Relaxed surfaces of Sn5O6 (P-1)

Miller indices refer to the conventional cell with roughly a = 14.7 Å, b = 10.4 Å, c = 5.5 Å, alpha = 90.0°, beta = 106.3°, gamma = 79.8°. A slab's termination, or an adsorbate's site, needn't be the most stable one. Unless it was free, the lattice is the bulk crystal's, which may come from another functional.

A (100) slab (24 O and 20 Sn atoms), relaxed in r2SCAN with the first 12 atoms held:
44
Lattice="5.4795 0 0 -0.0003 10.4007 0 0 0 24.9955" pbc="T T F"
Sn 5.327 6.538 12.645
Sn 2.587 9.068 12.649
Sn 5.35 1.33 12.656
Sn 2.611 3.868 12.652
O 3.537 2.144 13.372
O 0.797 3.058 13.369
O 3.521 7.35 13.373
O 0.782 8.252 13.376
O 5.078 0.34 14.506
O 2.339 4.862 14.5
O 5.076 5.542 14.495
O 2.334 10.06 14.501
Sn 0.116 1.269 7.164
Sn 2.884 3.933 7.163
Sn 5.34 6.472 7.166
Sn 2.572 9.131 7.166
O 4.071 0 8.254
O 1.619 2.585 8.255
O 4.357 2.613 8.286
O 1.385 5.201 8.253
O 1.1 7.812 8.291
O 3.838 7.787 8.261
O 1.331 0.004 8.525
O 4.125 5.204 8.524
Sn 2.843 1.323 9.497
Sn 0.132 3.88 9.497
Sn 2.611 6.523 9.5
Sn 5.323 9.08 9.501
Sn 3.416 1.299 15.249
Sn 0.677 3.904 15.246
Sn 3.416 6.501 15.251
Sn 0.675 9.101 15.254
O 1.754 2.26 15.989
O 4.495 2.944 15.988
O 1.753 7.459 15.994
O 4.492 8.142 15.995
O 3.306 0.466 17.134
O 0.567 4.738 17.13
O 3.307 5.664 17.133
O 0.566 9.937 17.137
Sn 1.481 1.28 17.84
Sn 4.223 3.922 17.839
Sn 1.483 6.477 17.844
Sn 4.22 9.125 17.844

A (221) slab (96 O and 80 Sn atoms), relaxed in r2SCAN with the first 76 atoms held:
176
Lattice="15.1091 0 0 -2.3766 16.278 0 0 0 26.8161" pbc="T T F"
O 8.585 2.379 11.122
O 12.522 2.561 11.056
O 3.295 8.148 11.406
O 10.834 8.144 11.411
Sn 3.166 3.5 11.535
Sn 14.498 3.5 11.535
Sn 5.155 7.216 11.542
Sn 1.426 7.185 11.584
Sn 8.959 7.189 11.599
Sn 12.693 7.209 11.558
Sn 6.773 3.412 11.672
Sn 10.549 3.412 11.671
O 0.923 9.231 11.786
O 8.474 9.24 11.792
Sn -0.99 10.103 11.8
Sn 2.786 10.108 11.799
Sn 6.562 10.113 11.799
Sn 10.341 10.108 11.799
O 4.65 10.985 11.813
O 12.207 10.976 11.807
Sn 1.177 0.526 11.927
Sn 12.51 0.526 11.928
Sn 4.147 13.03 12.015
Sn 7.989 13.007 12.04
Sn 11.723 13.027 12
Sn 4.783 0.438 12.064
Sn 8.561 0.438 12.064
Sn 0.417 13 12.057
O 2.277 12.068 12.193
O 9.848 12.072 12.188
O 10.536 1.377 12.543
O 14.473 1.558 12.477
O 6.599 1.394 12.732
O 2.981 1.576 12.665
O 6.021 8.51 12.975
O 13.574 8.507 12.979
O -0.33 11.423 13.241
O 7.231 11.436 13.233
O 1.928 6.824 13.575
O 9.477 6.811 13.583
O 3.133 9.74 13.837
O 10.686 9.737 13.841
O 12.485 0.575 14.084
O 0.993 0.393 14.151
O 4.61 0.411 14.339
O 8.548 0.592 14.273
O -0.679 6.179 14.624
O 6.859 6.175 14.628
Sn 10.523 1.531 14.752
Sn 14.3 1.531 14.752
Sn 1.181 5.247 14.76
Sn 4.984 5.22 14.816
Sn 8.718 5.24 14.776
Sn 12.56 5.217 14.801
Sn 2.798 1.443 14.889
Sn 6.574 1.443 14.888
O 4.5 7.271 15.009
O 12.057 7.262 15.004
Sn -1.188 8.139 15.017
Sn 2.588 8.144 15.016
Sn 6.366 8.139 15.017
Sn 10.145 8.134 15.017
O 0.675 9.016 15.03
O 8.233 9.007 15.024
Sn 6.158 14.835 15.145
Sn 9.934 14.835 15.144
Sn 0.172 11.061 15.232
Sn 7.748 11.058 15.217
Sn 4.014 11.038 15.258
Sn 11.552 11.031 15.274
Sn -1.568 14.747 15.281
Sn 2.209 14.747 15.281
O 5.873 10.103 15.405
O 13.412 10.099 15.41
O 8.122 15.867 15.694
O 4.185 15.686 15.76
O 2.724 10.616 7.115
O 10.284 10.618 7.11
Sn 1.526 14.389 7.26
Sn 9.089 14.392 7.25
O 3.49 13.742 7.428
O 11.049 13.741 7.414
O 5.073 4.431 7.705
O 8.748 4.417 7.825
O 1.214 4.467 7.847
O 12.436 4.357 7.903
O -0.055 10.115 8.108
O 7.501 10.125 8.099
Sn 1.842 9.168 8.19
Sn 9.397 9.173 8.185
O -1.097 13.817 8.168
O 6.454 13.834 8.193
Sn 3.168 5.35 8.278
Sn 6.891 5.375 8.342
Sn 5.642 9.102 8.253
Sn 13.195 9.091 8.261
Sn -0.713 5.275 8.376
O 5.19 11.148 8.444
O 12.744 11.136 8.449
Sn 10.599 5.298 8.49
Sn 3.286 11.911 8.509
Sn 10.843 11.911 8.504
O 1.324 12.778 8.476
O 8.88 12.783 8.467
Sn 1.277 2.491 8.669
Sn 5.034 2.504 8.665
Sn -0.545 11.995 8.674
Sn 7.01 12.005 8.671
Sn 12.338 14.831 8.728
Sn 12.467 2.438 8.805
Sn 8.667 2.478 8.772
Sn 4.768 14.829 8.753
O 14.409 3.374 9.345
O 3.2 3.498 9.306
O 10.518 3.394 9.512
O 6.84 3.549 9.472
O 2.585 10.438 9.775
O 10.138 10.441 9.773
O 11.565 13.246 9.943
O 3.998 13.242 9.959
O 5.936 8.802 10.337
O 13.485 8.784 10.343
O -0.381 11.704 10.644
O 7.178 11.709 10.64
O 1.289 2.534 10.873
O 4.937 2.378 10.953
O 0.309 15.713 15.943
O 11.77 15.869 15.863
O 1.979 6.543 16.172
O 9.529 6.538 16.177
O 10.771 9.445 16.479
O 3.222 9.463 16.473
O 5.142 5.001 16.873
O 12.709 5.005 16.857
O -0.987 7.809 17.041
O 6.57 7.806 17.043
O 9.867 14.698 17.344
O 6.189 14.853 17.304
O -1.602 14.748 17.51
O 2.298 14.873 17.471
Sn 4.24 15.809 18.011
Sn 8.04 15.769 18.044
Sn 4.369 3.416 18.088
Sn 11.939 3.418 18.063
Sn 9.697 6.242 18.146
Sn 2.143 6.252 18.142
Sn 0.321 15.756 18.147
Sn 11.673 15.743 18.151
O 0.274 5.469 18.34
O 7.827 5.464 18.349
Sn 5.864 6.336 18.312
Sn 13.421 6.336 18.307
Sn 6.108 12.949 18.326
O 3.964 7.11 18.367
O 11.517 7.099 18.372
Sn 2.311 12.972 18.44
Sn -1.57 12.897 18.539
Sn 9.816 12.872 18.474
O 2.695 4.43 18.649
O 10.253 4.413 18.623
Sn -0.244 9.079 18.626
Sn 7.31 9.074 18.631
Sn 11.065 9.145 18.563
Sn 3.512 9.155 18.556
O 1.653 8.132 18.708
O 9.206 8.122 18.717
O 4.271 13.89 18.913
O 0.384 13.78 18.969
O 7.959 13.83 18.991
O 11.634 13.816 19.111
O 5.658 4.506 19.402
O 13.217 4.505 19.388
Sn 0.072 3.858 19.556
Sn 7.618 3.855 19.566
O 6.423 7.629 19.707
O 13.983 7.631 19.701

A (210) slab (48 O and 40 Sn atoms), relaxed in r2SCAN with the first 44 atoms held:
88
Lattice="5.4795 0 0 -1.3546 22.8913 0 0 0 29.4503" pbc="T T F"
Sn 1.233 2.66 11.828
O 4.908 1.571 11.911
O 0.016 10.559 12.246
Sn 4.008 12.228 12.203
Sn 0.708 21.933 12.339
O 2.756 10.416 12.432
Sn 4.242 8.747 12.475
O 3.343 19.404 12.767
Sn 1.538 18.315 12.85
O 0.604 20.12 13.316
Sn 3.996 4.774 13.448
O -0.951 22.238 13.521
Sn 1.269 14.294 13.779
Sn 4.801 1.104 13.918
O 0.981 2.326 13.902
O -0.205 12.552 13.918
O 2.535 12.554 13.92
O 1.786 22.781 13.929
Sn 1.267 10.813 14.056
O 3.724 2.864 14.319
Sn -1.202 20.324 14.388
O 2.183 4.986 14.511
Sn 1.257 6.794 14.985
O 4.922 5.715 15.064
O 2.755 14.693 15.4
Sn 4.244 16.364 15.353
Sn 2.063 3.176 15.493
Sn 4.006 12.88 15.633
O 0.016 14.552 15.586
O 4.683 0.638 15.923
Sn 1.514 22.45 16.002
O 1.943 1.367 16.475
Sn 3.973 8.92 16.598
O 0.402 3.489 16.668
Sn 1.504 18.432 16.93
O 3.145 4.027 17.084
Sn 4.804 5.249 17.069
O 0.985 6.463 17.057
O 0.236 16.691 17.067
O 2.976 16.692 17.068
Sn 1.502 14.951 17.208
Sn 0.129 1.579 17.538
O 3.722 7.006 17.466
O 2.167 9.125 17.67
Sn 2.677 19.535 7.127
O 0.741 19.803 8.06
O 2.502 17.781 8.241
O -0.143 16.488 8.548
Sn -0.168 21.613 8.669
O 3.499 20.541 8.77
Sn 4.156 7.859 9.021
Sn 0.707 18.125 9.187
O 2.996 6.265 9.427
Sn 3.578 16.448 9.532
Sn 3.97 0.676 10.285
O -0.977 18.249 10.347
Sn 1.451 10.095 10.58
O 0.262 8.191 10.654
O 3.004 8.534 10.736
O -0.339 21.138 10.728
O 1.758 18.759 10.802
Sn 3.462 19.96 10.782
Sn 1.847 6.64 11.03
O 2.392 21.676 11.2
O 2.16 0.86 11.354
O -0.308 18.909 18.074
O 4.871 9.898 18.214
Sn 1.292 10.909 18.265
Sn 4.01 20.557 18.462
Sn 2.07 7.25 18.645
Sn 4.283 17.132 18.725
O 2.533 18.976 18.833
Sn 2.89 3.628 19.133
O 4.69 4.733 19.068
O 1.943 5.417 19.589
O 0.375 7.478 19.826
Sn 4.811 9.192 20.105
O 3.119 8.038 20.226
O 1.119 10.208 20.226
O -0.217 20.562 20.231
Sn 0.916 22.569 20.184
Sn 0.166 5.568 20.716
Sn 1.43 19.218 20.659
O 2.399 21.092 20.889
O 3.952 10.194 21.541
O -0.402 22.846 21.657
Sn 2.196 9.24 21.805
Sn 4.171 21.124 22.129

A (2-10) slab (48 O and 40 Sn atoms), relaxed in r2SCAN with the first 44 atoms held:
88
Lattice="5.4795 0 0 -1.3535 27.2117 0 0 0 28.0335" pbc="T T F"
O 2.183 4.894 11.432
Sn 3.996 5.959 11.633
Sn 1.267 12.08 11.699
O 0.985 1.98 11.848
O 4.922 4.109 11.901
O 2.756 13.735 11.939
O -0.95 26.19 11.88
Sn 2.063 0.188 12.04
O 0.016 13.854 12.141
O 3.722 1.398 12.199
O 3.329 23.479 12.179
O 1.787 25.608 12.231
Sn 1.505 15.508 12.381
Sn 4.255 21.629 12.447
O 0.589 22.694 12.648
Sn 1.257 3.779 12.931
Sn 4.007 9.844 13.025
O -0.204 11.557 13.363
O 2.535 11.555 13.364
Sn 3.448 25.164 13.362
Sn 4.009 13.269 13.705
Sn 1.539 19.335 13.8
O 2.167 0.416 14.087
Sn 3.973 1.486 14.299
Sn 1.503 7.609 14.356
O -0.952 21.721 14.544
O -0.373 24.721 14.5
O 3.554 26.85 14.545
O 0.016 9.262 14.593
Sn 0.709 22.927 14.693
O 2.756 9.382 14.794
O 3.344 19.005 14.841
O 2.37 24.134 14.843
O 1.791 21.134 14.887
Sn 1.269 11.034 15.03
Sn 4.278 17.157 15.087
O 0.605 18.228 15.299
Sn -0.121 26.52 15.587
Sn 4.242 5.374 15.682
O 0.236 7.088 16.022
O 2.976 7.086 16.024
Sn 3.45 20.691 16.025
Sn 4.244 8.8 16.361
Sn 1.515 14.865 16.455
Sn 4.951 4.787 7.861
O 1.255 5.67 8.183
Sn 2.92 0.94 8.458
O 0.401 3.377 9.246
Sn 1.863 16.813 9.161
O 3.144 2.745 9.538
Sn 2.119 4.488 9.468
O 4.697 0.665 9.556
O 3.89 5.556 9.559
O 2.93 18.403 9.788
Sn -1.199 26.037 9.799
O 0.605 27.128 9.991
Sn 4.307 14.392 10.388
Sn 4.82 2.375 10.71
O 0.313 16.27 10.675
O 3.044 16.029 10.876
Sn 1.512 23.817 11.145
Sn 4.145 17.859 11.289
O 0.815 23.177 16.738
Sn 2.638 24.23 16.935
Sn 1.25 2.865 17.113
O 4.528 17.333 17.117
O -0.343 20.282 17.111
O 3.553 22.379 17.21
Sn 0.726 18.508 17.331
O 1.808 16.71 17.394
O 2.511 4.574 17.456
O 3.126 14.472 17.542
O 2.392 19.672 17.538
O 5.197 5.135 17.561
Sn 1.406 6.502 17.748
Sn 3.987 0.812 18.043
Sn -0.105 22.047 18.244
Sn 3.544 16.205 18.462
O 5.127 2.689 18.615
O 2.243 1.881 18.723
Sn 3.956 4.397 19.072
O 0.701 18.661 19.37
O -0.376 15.717 19.562
O 4.947 0.22 19.685
Sn 2.562 19.625 19.676
O 3.367 17.704 19.862
Sn 0.745 1.632 20.308
Sn -0.189 17.315 20.802
